Relaxed structures from a DFT study of the reaction SiHCl3(g) → SiHCl2* + Cl* (dissociative adsorption; SiHCl2 goes to the Ge atom and Cl to the Si atom) at two bonded surface atoms (bare Si and bare Ge) on otherwise H-covered Si(110)

They can include metastable forms and reference structures, such as a clean host or a free molecule. Learned potentials proposed many of the starting structures, and made any amorphous part.

A slab (Cl3GeH23Si60), relaxed in r2SCAN+rVV10 with the first 24 atoms held:
87
Lattice="11.5311 0 0 0 10.8716 0 0 0 27.5" pbc="T T F"
H 0 0.499 6
H 3.844 0.499 6
H 7.687 0.499 6
H 1.922 3.578 6
H 5.766 3.578 6
H 9.609 3.578 6
H 0 5.934 6
H 3.844 5.934 6
H 7.687 5.934 6
H 1.922 9.014 6
H 5.766 9.014 6
H 9.609 9.014 6
Si 0 1.359 7.217
Si 3.844 1.359 7.217
Si 7.687 1.359 7.217
Si 1.922 2.718 7.217
Si 5.766 2.718 7.217
Si 9.609 2.718 7.217
Si 0 6.795 7.217
Si 3.844 6.795 7.217
Si 7.687 6.795 7.217
Si 1.922 8.154 7.217
Si 5.766 8.154 7.217
Si 9.609 8.154 7.217
Si 3.842 0.001 9.137
Si 1.925 4.072 9.131
Si 5.766 4.087 9.121
Si 9.614 4.08 9.13
Si 0.009 5.439 9.135
Si 3.839 5.437 9.13
Si 7.691 5.435 9.128
Si 1.921 9.514 9.131
Si 5.761 9.512 9.132
Si 9.608 9.511 9.13
Si 7.684 10.866 9.123
Si 11.53 10.869 9.129
Si 0.004 1.355 11.047
Si 7.687 1.354 11.039
Si 5.758 2.707 11.026
Si 9.611 2.711 11.041
Si 3.834 6.8 11.046
Si 7.678 6.79 11.048
Si 9.609 8.141 11.042
Si 3.845 1.346 11.073
Si 1.926 2.713 11.05
Si 0.009 6.8 11.058
Si 1.929 8.18 11.068
Si 5.758 8.151 11.052
Si 7.701 10.829 12.931
Si 0.009 0.011 12.976
Si 1.906 4.051 12.98
Si 5.733 4.095 12.956
Si 9.602 4.069 12.957
Si 3.805 5.439 12.962
Si 7.685 5.422 12.964
Si 11.529 5.428 12.97
Si 5.766 9.496 12.982
Si 9.638 9.499 12.956
Si 1.958 9.558 12.994
Si 3.904 0.063 13.052
Si 5.555 2.347 14.493
Si 7.64 1.348 14.832
Si 11.504 1.387 14.879
Si 1.933 2.68 14.88
Si 9.561 2.706 14.865
Si 0.008 6.803 14.875
Si 3.83 6.804 14.875
Si 7.701 6.791 14.869
Si 5.771 8.123 14.899
Si 9.616 8.142 14.87
Si 1.921 8.163 14.884
Ge 3.744 1.102 15.331
H 7.571 0.474 16.041
H 11.492 0.501 16.084
H 1.84 3.6 16.057
H 9.534 3.579 16.077
H 0.014 5.941 16.096
H 3.786 5.914 16.076
H 7.751 5.898 16.067
H 1.912 9.004 16.119
H 5.781 8.99 16.115
H 9.6 9.017 16.082
H 5.698 4.185 16.316
Si 5.701 4.174 17.795
Cl 7.269 3.046 18.414
Cl 3.964 3.375 18.46
Cl 5.887 6.068 18.497

A slab (Cl3GeH23Si60), relaxed in r2SCAN+rVV10 with the first 24 atoms held:
87
Lattice="11.5311 0 0 0 10.8716 0 0 0 27.5" pbc="T T F"
H 0 0.499 6
H 3.844 0.499 6
H 7.687 0.499 6
H 1.922 3.578 6
H 5.766 3.578 6
H 9.609 3.578 6
H 0 5.934 6
H 3.844 5.934 6
H 7.687 5.934 6
H 1.922 9.014 6
H 5.766 9.014 6
H 9.609 9.014 6
Si 0 1.359 7.217
Si 3.844 1.359 7.217
Si 7.687 1.359 7.217
Si 1.922 2.718 7.217
Si 5.766 2.718 7.217
Si 9.609 2.718 7.217
Si 0 6.795 7.217
Si 3.844 6.795 7.217
Si 7.687 6.795 7.217
Si 1.922 8.154 7.217
Si 5.766 8.154 7.217
Si 9.609 8.154 7.217
Si 3.842 0.003 9.136
Si 11.529 -0.001 9.13
Si 1.924 4.073 9.13
Si 5.766 4.086 9.126
Si 9.613 4.08 9.129
Si 0.008 5.437 9.132
Si 3.839 5.437 9.13
Si 7.69 5.435 9.13
Si 1.921 9.515 9.131
Si 5.761 9.513 9.131
Si 9.607 9.511 9.129
Si 7.684 10.868 9.123
Si 0.004 1.359 11.047
Si 7.688 1.358 11.038
Si 5.759 2.71 11.039
Si 9.611 2.715 11.043
Si 3.833 6.799 11.047
Si 5.757 8.149 11.047
Si 9.61 8.139 11.039
Si 3.842 1.351 11.068
Si 1.925 2.719 11.051
Si 0.007 6.796 11.053
Si 7.678 6.789 11.051
Si 1.925 8.175 11.063
Si 9.642 9.499 12.95
Si 7.704 10.825 12.921
Si 0.01 0.013 12.974
Si 3.893 0.055 13.033
Si 1.907 4.059 12.98
Si 5.735 4.101 12.972
Si 9.601 4.074 12.962
Si 3.808 5.446 12.969
Si 7.686 5.43 12.977
Si 11.528 5.432 12.97
Si 5.763 9.503 12.968
Si 1.953 9.55 12.987
Si 5.559 2.347 14.506
Si 7.643 1.337 14.819
Si 11.502 1.39 14.879
Si 1.935 2.677 14.872
Si 9.556 2.704 14.865
Si 0.009 6.807 14.874
Si 3.839 6.813 14.882
Si 7.698 6.815 14.873
Si 5.77 8.146 14.888
Si 1.924 8.164 14.884
Si 9.621 8.152 14.868
Ge 3.734 1.082 15.288
H 7.577 0.472 16.034
H 11.495 0.504 16.085
H 1.869 3.585 16.064
H 9.516 3.568 16.085
H 0.017 5.941 16.094
H 3.827 5.926 16.086
H 7.735 5.947 16.088
H 1.906 9.013 16.113
H 5.778 9.018 16.102
H 9.611 9.033 16.076
Cl 6.079 3.917 17.219
H 3.583 2.663 17.944
Si 4.931 2.799 18.502
Cl 5.801 0.99 18.756
Cl 4.85 3.784 20.273

A slab (Cl3GeH23Si60), relaxed in r2SCAN+rVV10 with the first 24 atoms held:
87
Lattice="11.5311 0 0 0 10.8716 0 0 0 27.5" pbc="T T F"
H 0 0.499 6
H 3.844 0.499 6
H 7.687 0.499 6
H 1.922 3.578 6
H 5.766 3.578 6
H 9.609 3.578 6
H 0 5.934 6
H 3.844 5.934 6
H 7.687 5.934 6
H 1.922 9.014 6
H 5.766 9.014 6
H 9.609 9.014 6
Si 0 1.359 7.217
Si 3.844 1.359 7.217
Si 7.687 1.359 7.217
Si 1.922 2.718 7.217
Si 5.766 2.718 7.217
Si 9.609 2.718 7.217
Si 0 6.795 7.217
Si 3.844 6.795 7.217
Si 7.687 6.795 7.217
Si 1.922 8.154 7.217
Si 5.766 8.154 7.217
Si 9.609 8.154 7.217
Si 7.685 0.005 9.129
Si 1.925 4.079 9.125
Si 5.767 4.073 9.137
Si 9.61 4.077 9.13
Si 0 5.435 9.128
Si 3.848 5.435 9.13
Si 7.688 5.431 9.129
Si 1.92 9.513 9.131
Si 5.77 9.512 9.13
Si 9.601 9.515 9.13
Si 3.844 10.865 9.128
Si 11.528 10.87 9.13
Si 3.852 1.366 11.045
Si 7.682 1.36 11.048
Si 11.528 1.363 11.045
Si 1.921 2.719 11.042
Si 9.604 2.72 11.049
Si 3.853 6.795 11.049
Si 11.525 6.811 11.034
Si 5.777 8.145 11.042
Si 1.929 8.153 11.048
Si 5.768 2.731 11.075
Si 7.687 6.775 11.058
Si 9.6 8.158 11.051
Si 1.9 4.133 12.92
Si 11.497 5.459 12.947
Si 0.006 0.004 12.962
Si 7.696 0.022 12.978
Si 5.732 4.027 13.047
Si 9.6 4.071 12.974
Si 3.851 5.441 12.972
Si 7.662 5.412 12.987
Si 1.915 9.508 12.974
Si 5.805 9.493 12.965
Si 9.608 9.52 12.97
Si 3.87 10.816 12.955
Ge 4.045 1.726 14.525
Si 1.921 2.765 14.822
Si 0.032 1.373 14.868
Si 7.65 1.416 14.865
Si 9.622 2.694 14.88
Si 3.841 6.803 14.887
Si 7.689 6.791 14.891
Si 11.518 6.802 14.871
Si 1.913 8.135 14.877
Si 5.77 8.137 14.885
Si 9.602 8.149 14.877
Si 5.9 2.982 15.208
H 1.985 3.624 16.043
H 0.079 0.515 16.091
H 7.701 0.519 16.062
H 9.636 3.576 16.088
H 3.831 5.933 16.103
H 7.709 5.937 16.117
H 11.522 5.915 16.074
H 1.892 9.012 16.087
H 5.769 9.033 16.082
H 9.604 9.018 16.093
Cl 3.564 0.263 17.272
H 3.896 3.071 17.859
Si 4.189 1.788 18.501
Cl 6.172 1.583 18.845
Cl 3.166 1.627 20.246
